Relaxed structures from a DFT study of antisite disorder in Pd2Si (P-62m); long-range order parameter 0.50, where 1 is ordered and 0 random

They can include metastable forms, forms that only their symmetry keeps from distorting, and reference structures, such as a clean host or a free molecule. Many lattices were held, and may come from another functional. Learned potentials proposed many of the starting structures, and made any amorphous part.

A periodic cell (126 Pd and 63 Si atoms), relaxed in PBEsol with the lattice free:
189
Lattice="-0.1532 -11.7802 6.2779 -10.5854 6.043 6.7333 -10.0247 -5.9912 -9.3695" pbc="T T T"
Si -9.688 -6.123 -8.741
Si -9.515 -4.633 -6.799
Si -9.978 -10.61 -6.613
Pd -11.941 -5.735 -6.589
Pd -7.536 -5.376 -5.635
Si -14.647 -2.573 -5.128
Si -8.663 -7.376 -4.955
Pd -14.513 -4.998 -4.656
Si -11.098 -6.775 -4.637
Pd -10.754 -11.453 -4.53
Si -12.088 -9.07 -4.523
Pd -7.246 -3.005 -4.337
Pd -11.911 -4.772 -3.784
Pd -7.023 -7.776 -3.362
Pd -13.334 -7.136 -3.371
Pd -10.136 -8.632 -3.261
Pd -12.74 -13.177 -3.065
Pd -9.25 -5.859 -3.143
Pd -9.223 -15.386 -2.956
Pd -9.885 -3.132 -3.004
Pd -8.47 -11.746 -2.828
Pd -14.208 -2.693 -2.807
Si -5.531 -5.903 -2.66
Si -10.37 -13.213 -2.605
Pd -12.391 -10.476 -2.583
Pd -16.276 -4.649 -2.565
Si -5.647 -2.74 -2.568
Pd -18.756 -1.875 -2.522
Pd -11.847 -1.256 -2.531
Pd -16.219 -0.336 -2.419
Si -7.851 -4.006 -2.225
Si -14.225 -9.052 -2.115
Si -13.952 -4.985 -2.096
Si -13.925 -0.18 -1.774
Si -11.298 -5.947 -1.739
Pd -11.505 -15.092 -1.475
Si -10.252 -10.417 -1.505
Pd -8.159 -9.376 -1.463
Pd -3.852 -4.179 -1.518
Pd -12.071 -3.738 -1.266
Si -17.366 -6.503 -1.242
Pd -8.156 -1.607 -1.164
Pd -12.06 -8.133 -1.116
Pd -5.139 -8.046 -1.129
Pd -7.201 -6.026 -1.145
Pd -18.564 -4.225 -1.102
Si -6.855 -12.406 -1.041
Pd -14.861 -6.992 -1.006
Pd -7.573 -14.717 -0.895
Pd -16.127 -9.905 -0.859
Pd -11.422 -12.359 -0.741
Pd -14.182 -12.752 -0.649
Pd -15.768 -2.453 -0.551
Si -10.555 -1.905 -0.559
Pd -9.629 -6.957 -0.471
Si -4.316 -1.876 -0.502
Si -17.511 -0.931 -0.534
Pd -9.432 -4.121 -0.41
Pd -6.277 -3.399 -0.318
Si -19.715 -2.24 -0.331
Pd -1.905 -0.906 -0.138
Pd -8.813 -11.809 0.036
Pd -13.098 -1.537 -0.023
Pd -13.456 -10.22 0.108
Pd -6.178 -10.545 0.203
Pd -16.205 -4.963 0.216
Si -2.084 -3.664 0.179
Pd -19.495 -6.619 0.267
Pd -12.818 -5.815 0.293
Pd -15.373 0.166 0.314
Pd -9.827 -14.359 0.611
Pd -10.082 -9.356 0.553
Pd -3.474 -5.722 0.61
Pd -7.417 -8.1 0.689
Si -17.956 -9.777 0.798
Pd -16.907 -7.658 0.849
Si -5.743 -6.531 0.827
Si -6.904 -0.481 0.901
Pd -8.652 1.302 0.944
Si -14.452 -8.266 0.97
Pd -16.571 -12.798 1.082
Pd -12.431 -14.161 1.193
Si -10.628 -5.586 1.213
Pd -4.432 -0.241 1.178
Pd -14.059 -3.661 1.443
Pd -10.89 -0.406 1.386
Pd -7.7 -5.301 1.467
Pd -11.34 -3.258 1.46
Pd -8.34 -2.336 1.478
Pd -4.55 -8.521 1.607
Pd -4.346 -2.985 1.637
Pd -11.459 -11.454 1.667
Pd -18.802 -3.846 1.728
Si -16.374 -3.047 1.736
Pd -12.246 -8.139 1.773
Si -13.296 -0.167 1.854
Si -4.734 -11.062 1.992
Pd -15.812 -9.969 2.008
Pd -14.095 -12.073 2.097
Si -1.468 -1.955 2.066
Si -17.201 -5.613 2.217
Pd -8.063 -10.099 2.292
Pd -14.809 -6.216 2.29
Pd -18.682 -11.334 2.38
Si -18.987 -7.6 2.356
Pd -9.638 -7.366 2.416
Si -6.588 -3.612 2.635
Pd -15.044 1.682 2.608
Pd -9.2 -12.493 2.659
Pd -2.411 -7.06 2.713
Pd -2.215 -4.192 2.732
Pd -6.38 1.372 2.704
Pd -5.023 -5.429 2.82
Si -9.912 2.11 2.837
Pd -6.455 -12.427 2.932
Si -10.433 -9.76 2.917
Pd -14.931 -1.464 2.85
Pd -12.237 -5.645 3.12
Si -10.04 -2.142 3.14
Pd -6.096 -1.337 3.069
Pd -7.034 -7.499 3.229
Pd -9.661 -4.605 3.256
Pd -8.803 -0.069 3.316
Pd -12.211 1.325 3.422
Si -3.794 -1.052 3.509
Pd -12.757 -10.111 3.666
Pd -5.722 -9.862 3.713
Si -3.218 -9.085 3.691
Si -13.694 -7.733 3.685
Pd -16.858 -7.553 3.685
Pd -12.291 -1.511 3.671
Si -13.436 3.467 3.725
Si -17.36 -9.941 3.893
Pd -3.782 -12.149 3.97
Pd -16.504 -4.319 4.002
Pd -13.845 -3.719 4.221
Pd -8.082 -2.558 4.435
Si -7.773 -11.157 4.479
Pd -0.836 -8.226 4.543
Pd -7.115 -5.098 4.505
Pd -4.482 -3.226 4.527
Pd -11.445 -7.898 4.634
Pd -4.724 -7.489 4.562
Si -8.953 -6.608 4.561
Si -3.266 -5.557 4.576
Pd -8.868 -9.062 4.727
Si -11.534 -3.942 4.708
Si -6.795 0.249 4.737
Pd -10.976 3.483 4.737
Pd -15.128 -9.385 4.849
Pd -8.266 2.308 4.75
Si -10.772 0.025 4.866
Pd -10.296 -11.365 4.981
Si -13.836 -0.57 5.187
Pd -14.99 -6.297 5.422
Si -1.306 -10.334 5.665
Pd -3.613 -10.001 5.817
Pd -10.429 -2.135 5.838
Pd -7.023 -7.442 6.083
Pd -9.59 -4.721 6.088
Si -13.395 -7.971 6.239
Pd -12.381 -5.666 6.204
Pd -6.267 -1.699 6.24
Pd -8.662 -0.088 6.166
Pd -6.354 -10.164 6.252
Pd -12.996 -10.332 6.438
Si -10.797 -9.505 6.412
Pd -5.017 -5.248 6.359
Si -7.328 -3.863 6.432
Si -10.055 1.97 6.418
Si -14.439 -4.135 6.457
Pd -9.76 -7.376 6.732
Pd -12.934 -2.313 6.656
Si -4.896 -8.221 6.878
Si -16.246 -9.26 6.987
Pd -11.264 0.127 7.472
Si -10.847 -5.702 8.015
Pd -8.683 -2.668 8.043
Pd -14.839 -7.383 8.108
Si -6.366 -6.363 8.075
Pd -11.932 -8.055 8.261
Si -11.107 -2.238 8.407
Pd -4.005 -9.547 8.587
Pd -7.98 -8.24 8.56
Pd -8.497 -5.509 8.615
Pd -12.947 -4.414 8.672
Pd -10.468 -4.207 9.923
Si -8.995 -7.225 10.423
Si -11.958 -6.075 10.424

A periodic cell (126 Pd and 63 Si atoms), relaxed in PBEsol with the lattice free:
189
Lattice="-9.9815 6.0006 -6.3507 -6.6438 -12.1578 -3.3095 -6.6928 0.1477 12.8612" pbc="T T T"
Pd -15.453 -6.563 -7.769
Si -12.934 -6.771 -7.016
Pd -12.653 -1.487 -6.559
Pd -15.548 -4.233 -6.275
Pd -12.562 1.452 -6.233
Si -13.241 -3.706 -5.831
Pd -10.756 -3.204 -5.672
Si -16.402 -6.328 -5.383
Pd -13.902 -5.997 -4.994
Pd -11.177 3.61 -4.935
Pd -17.883 -4.321 -4.79
Pd -14.785 -2.051 -4.685
Pd -10.873 -0.417 -4.656
Si -13.272 -0.176 -4.686
Si -8.782 3.101 -4.723
Pd -11.279 -6.911 -4.605
Pd -8.383 -2.103 -4.52
Pd -11.569 -9.715 -3.97
Pd -12.517 -4.077 -3.605
Si -13.209 -7.846 -3.521
Pd -15.757 -7.725 -3.512
Pd -9.146 -8.116 -3.36
Pd -9.751 -4.647 -3.424
Si -16.781 -2.524 -3.365
Si -10.643 -2.411 -3.347
Pd -12.547 1.693 -3.297
Pd -5.332 3.12 -3.324
Pd -15.422 -4.537 -3.201
Si -9.288 -10.485 -3.135
Pd -5.899 -1.56 -3.138
Pd -7.095 1.046 -3.093
Pd -18.499 -6.72 -2.982
Si -9.029 -0.29 -3.037
Si -15.263 -0.159 -2.964
Pd -9.848 1.879 -2.999
Pd -12.823 -1.476 -2.721
Pd -7.907 3.738 -2.572
Pd -7.368 -3.968 -2.293
Si -11.581 -5.62 -2.065
Pd -11.362 3.924 -1.871
Pd -4.873 -8.112 -1.771
Si -16.459 -6.231 -1.784
Pd -7.573 -9.624 -1.662
Pd -11.429 -8 -1.739
Pd -7.313 -6.769 -1.727
Pd -17.8 -4.021 -1.722
Pd -14.021 -6.594 -1.624
Si -3.641 -5.883 -1.61
Pd -4.578 -3.618 -1.59
Pd -15.282 -2.177 -1.526
Pd -20.653 -5.848 -1.394
Si -13.171 0.425 -1.366
Pd -8.433 -1.685 -1.286
Pd -10.827 -0.05 -1.29
Pd -10.797 -3.22 -1.227
Pd -3.445 -0.103 -1.232
Pd -13.346 -4.052 -0.987
Pd -9.464 -5.598 -0.904
Si -7.476 2.041 -0.949
Pd -6.146 -0.043 -0.626
Si -6.24 -5.11 -0.499
Si -6.267 -2.378 -0.489
Si -10.266 2.273 -0.449
Si -9.675 -10.238 -0.3
Pd -18.21 -6.322 -0.093
Pd -15.741 -4.835 0.039
Pd -0.962 0.041 0.023
Pd -15.108 0.188 -0.034
Pd -12.103 -10.178 0.148
Si -13.166 -8.061 0.068
Si -6.638 -8.138 0.067
Pd -12.736 -1.545 0.203
Pd -12.582 2.136 0.177
Pd -9.106 -8.045 0.252
Pd -11.828 -6.112 0.29
Pd -19.829 -3.836 0.347
Si -16.691 -1.67 0.359
Si -10.136 -1.703 0.437
Pd -8.738 0.57 0.4
Pd -8.009 -3.774 0.565
Pd -4.077 -2.089 0.607
Pd -15.308 -8.818 0.682
Si -16.34 -6.792 1.337
Si -13.582 -3.981 1.345
Si -9.61 -5.796 1.441
Si -17.765 -4.461 1.498
Pd -5.065 -4.519 1.51
Pd -11.188 -3.707 1.545
Pd -4.241 0.529 1.464
Pd -7.447 2.726 1.514
Pd -7.19 -6.321 1.626
Si -11.151 -8.273 1.707
Pd -14.046 -6.429 1.746
Si -6.676 0.416 1.711
Si -13.495 0.113 1.866
Pd -11.034 0.058 1.881
Pd -14.858 2.22 1.853
Pd -10.626 3.331 1.867
Si -13.049 3.985 1.9
Pd -15.809 -3.049 2.072
Pd -8.47 -1.552 2.164
Pd -20.037 -5.727 2.287
Si -14.281 -9.939 2.53
Pd -15.778 -0.386 2.594
Si -6.85 -3.389 2.668
Pd -1.556 0.028 2.681
Si -19.985 -3.286 2.753
Pd -11.905 -10.324 2.861
Pd -13.148 -2.011 2.917
Si -3.174 -1.921 2.85
Pd -5.547 -1.394 2.926
Pd -11.365 -6.219 3.025
Si -16.94 1.627 2.959
Pd -9.123 -8.01 3.106
Si -10.637 -2.024 3.116
Pd -19.345 -1.051 3.085
Si -9.613 -10.574 3.19
Si -18.149 -6.702 3.204
Pd -8.983 -4.231 3.201
Pd -12.668 1.807 3.334
Pd -15.544 -8.141 3.448
Pd -16.203 -5.381 3.379
Pd -16.504 3.832 3.397
Si -17.306 -2.01 3.63
Si -10.351 1.58 3.581
Pd -8.067 0.656 3.699
Pd -13.473 -4.593 3.793
Si -13.37 -7.068 4.045
Pd -13.86 4.256 4.05
Pd -4.975 -3.816 4.301
Pd -3.632 0.02 4.539
Pd -7.332 -6.182 4.573
Pd -15.221 1.855 4.708
Pd -20.123 -4.478 4.841
Pd -7.442 -2.237 4.752
Pd -11.561 -0.565 4.764
Pd -17.575 0.202 4.831
Pd -13.687 -10.276 4.889
Pd -11.478 -8.375 4.886
Pd -11.077 -3.408 4.929
Pd -15.694 -3.136 4.938
Si -6.006 -0.091 4.876
Pd -11.329 3.626 4.939
Pd -14.4 -0.643 5.002
Si -17.777 -4.383 5.053
Pd -10 -6.024 5.354
Pd -17.104 -6.832 5.495
Si -8.888 -8.025 5.601
Si -14.751 -5.422 5.621
Si -8.869 -4 5.631
Pd -9.944 1.394 5.898
Si -9.766 -1.507 5.963
Pd -15.816 4.294 6.018
Pd -14.297 -7.822 6.1
Pd -12.833 1.476 6.139
Pd -13.356 -2.818 6.222
Si -16.993 2.222 6.201
Pd -12.469 -5.489 6.323
Si -6.326 -3.718 6.321
Si -16.27 -1.162 6.278
Pd -4.985 -1.666 6.445
Pd -7.811 -0.128 6.483
Si -12.41 -9.57 6.745
Pd -12.486 -11.834 7.195
Si -16.505 -5.202 7.221
Si -13.162 -0.656 7.161
Pd -13.379 4.085 7.222
Si -16.469 -8.464 7.284
Pd -7.91 -5.521 7.335
Si -11.301 2.81 7.273
Pd -15.192 0.886 7.425
Pd -8.214 -2.636 7.553
Pd -14.65 -10.028 7.698
Si -10.358 -5.491 7.664
Pd -11.447 -7.709 7.771
Pd -11.105 -3.173 7.787
Pd -10.888 -0.352 7.8
Pd -14.425 -5.989 8.199
Si -6.26 -0.447 8.228
Si -13.372 -3.826 8.332
Pd -9.689 2.09 8.795
Pd -12.28 -10.058 9.303
Si -13.352 -7.935 9.262
Pd -8.472 -0.272 9.389
Pd -11.978 -5.557 9.465
Pd -9.294 -4.246 9.541
Si -10.133 -1.903 9.657
Si -11.443 0.859 9.948
Pd -8.584 -2.175 11.514

A periodic cell (126 Pd and 63 Si atoms), relaxed in PBEsol with the lattice free:
189
Lattice="-10.4165 5.4933 3.1413 0.0625 11.2735 -9.7134 -10.8192 -5.8856 -9.9251" pbc="T T T"
Pd -12.518 7.349 -17.538
Pd -9.814 6.428 -17.092
Si -14.544 8.403 -16.815
Pd -16.929 8.435 -16.531
Si -9.87 4.034 -16.389
Pd -13.165 5.206 -15.894
Pd -7.896 5.712 -14.984
Pd -17.243 6.121 -14.935
Pd -15.273 10.007 -14.877
Pd -14.334 7.379 -14.737
Pd -10.694 2.479 -14.566
Pd -10.679 5.301 -14.572
Pd -11.549 7.724 -14.544
Pd -18.218 10.094 -14.503
Si -7.021 7.982 -14.168
Pd -19.898 7.254 -14.063
Si -16.711 8.223 -14.095
Si -12.566 4.008 -14.03
Si -10.609 -1.011 -13.779
Pd -14.975 4.215 -13.724
Pd -13.324 1.729 -13.624
Si -16.457 11.462 -13.313
Si -10.653 9.505 -13.22
Pd -9.194 7.287 -13.08
Pd -13.184 9.36 -13.055
Pd -9.089 4.025 -12.818
Si -18.175 5.896 -12.73
Pd -13.026 5.923 -12.59
Pd -15.796 6.633 -12.618
Pd -12.669 -1.168 -12.36
Si -16.059 2.45 -12.449
Pd -10.885 0.89 -12.279
Pd -11.62 11.564 -12.201
Pd -18.351 8.306 -12.087
Pd -15.876 9.462 -12.133
Pd -15.085 0.274 -11.941
Si -10.649 5.689 -11.947
Pd -11.807 3.494 -11.847
Pd -7.251 8.785 -11.807
Pd -9.719 -1.499 -11.597
Si -9.045 2.084 -11.52
Pd -4.64 7.898 -11.514
Pd -11.307 7.922 -11.444
Si -12.953 1.168 -11.26
Pd -7.548 5.953 -11.287
Pd -16.701 4.454 -11.243
Si -14.016 10.545 -11.176
Pd -6.947 3.197 -11.117
Pd -9.613 10.027 -11.105
Pd -19.132 3.024 -11.004
Si -7.288 11.02 -11
Si -14.679 5.661 -10.658
Pd -13.915 7.911 -10.716
Pd -19.01 5.901 -10.492
Si -9.083 7.742 -10.49
Pd -16.013 11.67 -10.262
Pd -13.308 12.653 -10.319
Pd -16.682 1.719 -10.212
Si -17.202 9.605 -10.174
Si -3.772 9.561 -10.197
Si -11.563 -2.054 -10.108
Pd -9.65 4.423 -10.055
Pd -16.641 7.21 -10.106
Pd -10.754 -4.312 -10.014
Pd -5.176 5.57 -9.871
Si -6.389 7.693 -9.881
Si -9.571 0.06 -9.834
Si -13.11 3.594 -9.847
Pd -12.184 5.819 -9.807
Pd -12.217 10.048 -9.76
Si -10.905 12.154 -9.823
Pd -11.059 1.985 -9.7
Si -15.69 -0.284 -9.475
Pd -2.306 11.308 -9.478
Pd -2.756 7.373 -9.373
Pd -6.051 10.012 -9.27
Pd -6.5 13.073 -9.257
Si -7.282 4.4 -9.183
Pd -13.765 -1.59 -9.068
Pd -13.881 1.402 -9.106
Si -17.747 3.678 -9.132
Pd -8.299 1.989 -9.03
Pd -8.695 11.399 -8.984
Pd -15.333 3.938 -8.942
Pd -9.384 -2.17 -8.803
Pd -14.872 9.554 -8.809
Pd -10.633 8.088 -8.553
Pd -8.086 6.553 -8.525
Pd -18.844 1.578 -8.445
Si -13.002 8.117 -8.36
Pd -14.711 6.524 -8.271
Pd -11.395 -0.302 -8.196
Si -3.628 5.169 -8.188
Si -13.546 11.448 -8.151
Pd -11.103 14.045 -8.206
Si -10.329 5.788 -8.086
Pd -7.203 -0.358 -7.987
Pd -11.74 3.909 -7.856
Pd -17.785 5.718 -7.868
Pd -3.639 9.684 -7.911
Pd -5.24 7.504 -7.849
Pd -8.218 9.076 -7.587
Pd -11.129 11.291 -7.549
Si -10.331 2.013 -7.381
Pd -5.828 1.916 -7.27
Pd -8.772 4.073 -7.316
Si -7.021 11.404 -7.283
Pd -4.663 12.041 -7.273
Si -18.85 -1.36 -7.18
Si -14.419 -0.061 -7.195
Pd -16.86 0.046 -7.214
Pd -6.088 5.06 -7.218
Pd -7.398 -3.282 -7.142
Pd -1.25 8.697 -7.083
Pd -8.608 13.395 -7.067
Si -9.337 -0.446 -6.988
Si -10.764 -2.706 -6.854
Si -14.598 3.119 -6.922
Pd -17.066 3.011 -6.78
Pd -12.13 6.397 -6.642
Pd -12.682 1.65 -6.541
Si -16.31 7.152 -6.535
Si -10.47 9.219 -6.424
Pd -3.945 3.715 -6.287
Pd -3.009 6.56 -6.32
Si -7.098 7.399 -6.279
Pd -12.772 -1.511 -6.212
Pd -5.873 9.557 -6.17
Pd -14.22 8.407 -6.089
Si -18.749 1.129 -6.039
Pd -8.408 1.598 -6
Si -0.643 6.593 -5.962
Si -10.752 13.078 -5.931
Pd -14.851 5.392 -5.781
Si -3.583 8.844 -5.756
Pd -8.898 10.948 -5.775
Pd -10.052 15.534 -5.799
Si -6.83 3.433 -5.73
Si -6.754 -0.19 -5.557
Si -12.779 4.177 -5.649
Pd -15.18 1.41 -5.266
Pd -10.487 3.647 -5.267
Pd -1.452 4.09 -5.262
Pd -9 -2.004 -5.243
Pd -10.719 0.239 -5.071
Pd -7.967 5.537 -5.051
Si -10.249 6.166 -4.863
Pd -8.934 8.202 -4.911
Pd -11.64 10.867 -4.879
Pd -2.713 1.525 -4.797
Pd -5.196 7.205 -4.728
Si -15.877 3.568 -4.556
Pd -11.738 8.134 -4.557
Si -13.199 0.19 -4.49
Pd -5.554 1.677 -4.331
Si -3.315 5.372 -4.318
Si -13.794 7.04 -4.07
Pd -5.465 4.436 -4.001
Pd -5.519 -1.323 -3.799
Pd -12.781 2.524 -3.818
Pd -8.041 3.073 -3.676
Pd -6.941 9.545 -3.71
Pd -8.086 0.053 -3.613
Pd -12.071 5.282 -3.555
Si -10.328 2.142 -3.469
Si -3.583 3.023 -3.232
Pd -14.847 5.119 -3.015
Pd -9.401 10.457 -3.047
Pd -7.238 6.894 -2.778
Pd -2.84 -1.144 -2.581
Pd -15.407 2.186 -2.597
Pd -10.073 7.083 -2.59
Si -6.597 1.958 -2.161
Si -6.85 4.69 -2.124
Si -1.347 0.473 -1.787
Si -13.72 3.583 -1.639
Pd -9.144 4.492 -1.587
Pd -4.832 0.513 -1.458
Pd -9.038 1.599 -1.541
Pd -11.417 3.111 -1.377
Pd -2.478 2.417 -1.192
Pd -4.981 3.538 -1.14
Si -11.329 5.553 -1.138
Si -8.547 6.614 -0.683
Pd -10.768 7.751 0.04
Si -8.901 2.909 0.422
Pd -7.054 4.739 0.364
Si -4.043 1.885 0.512
Pd -9.641 5.126 1.077
